Relaxed crystal structures

La2O2(SO4) (C2/c), relaxed in r2SCAN+D4:
{"group": "C2/c", "cell": {"a": 14.37, "b": 4.274, "c": 8.36, "beta": 107.03}, "sites": [["La", "8f", 0.1671, 0.494, 0.0836], ["S", "4e", 0, 0.0573, 0.25], ["O", "8f", 0.2472, -0.0132, 0.1236], ["O", "8f", -0.0011, 0.2612, 0.1054], ["O", "8f", 0.089, 0.8646, 0.293]]}

CdSO4 (Cmcm), relaxed in r2SCAN+D4:
{"group": "Cmcm", "cell": {"a": 5.339, "b": 8.143, "c": 7.143}, "sites": [["Cd", "4a", 0, 0, 0], ["S", "4c", 0, 0.3633, 0.25], ["O", "8f", 0, 0.2672, 0.0773], ["O", "8g", 0.2275, 0.4715, 0.25]]}

TiO(SO4) (Cc), relaxed in r2SCAN+D4:
{"group": "Cc", "cell": {"a": 7.353, "b": 7.143, "c": 7.246, "beta": 119.56}, "sites": [["Ti", "4a", 0, 0.5094, 0.017], ["S", "4a", 0.0006, 0.1152, 0.2429], ["O", "4a", 0.1844, -0.0064, 0.3296], ["O", "4a", -0.1852, -0.0046, 0.1485], ["O", "4a", -0.003, 0.2353, 0.0741], ["O", "4a", 0.005, 0.2291, 0.4153], ["O", "4a", 0.0004, 0.5719, 0.241]]}

TiO(SO4) (Cc), relaxed in r2SCAN:
{"group": "Cc", "cell": {"a": 7.348, "b": 7.253, "c": 7.269, "beta": 119.39}, "sites": [["Ti", "4a", 0, 0.5094, 0.018], ["S", "4a", 0.0005, 0.1203, 0.2434], ["O", "4a", 0.184, 0, 0.3328], ["O", "4a", -0.1852, 0.0021, 0.146], ["O", "4a", 0.0015, 0.2388, 0.0775], ["O", "4a", 0.0002, 0.2325, 0.413], ["O", "4a", -0.0001, 0.5713, 0.2408]]}

TiO(SO4) (Cmc21), relaxed in r2SCAN+D4:
{"group": "Cmc2_1", "cell": {"a": 6.309, "b": 11.529, "c": 5.157}, "sites": [["Ti", "4a", 0, 0.1041, 0], ["S", "4a", 0, 0.3061, 0.4657], ["O", "4a", 0, 0.0202, 0.2819], ["O", "4a", 0, 0.2149, 0.6612], ["O", "4a", 0, 0.2589, 0.2007], ["O", "8b", 0.1863, 0.3826, 0.4962]]}

ZrO(SO4) (Cmc21), relaxed in r2SCAN+D4:
{"group": "Cmc2_1", "cell": {"a": 6.587, "b": 12.449, "c": 5.485}, "sites": [["Zr", "4a", 0, 0.106, 0], ["S", "4a", 0, 0.3012, 0.4839], ["O", "4a", 0, 0.0162, 0.2841], ["O", "4a", 0, 0.2219, 0.6813], ["O", "4a", 0, 0.2502, 0.2433], ["O", "8b", 0.1798, 0.3715, 0.5049]]}

WO2(SO4) (Pc), relaxed in r2SCAN+D4:
{"group": "Pn", "cell": {"a": 5.362, "b": 8.181, "c": 5.337, "beta": 95.68}, "sites": [["W", "2a", 0.033, -0.0053, 0], ["S", "2a", 0.158, 0.3166, 0.3499], ["O", "2a", 0.2373, -0.0609, 0.2834], ["O", "2a", 0.2458, -0.0007, 0.775], ["O", "2a", 0.0753, 0.2209, 0.1006], ["O", "2a", 0.4095, 0.2225, 0.4381], ["O", "2a", 0.2225, 0.4773, 0.2853], ["O", "2a", -0.0162, 0.2844, 0.5273]]}
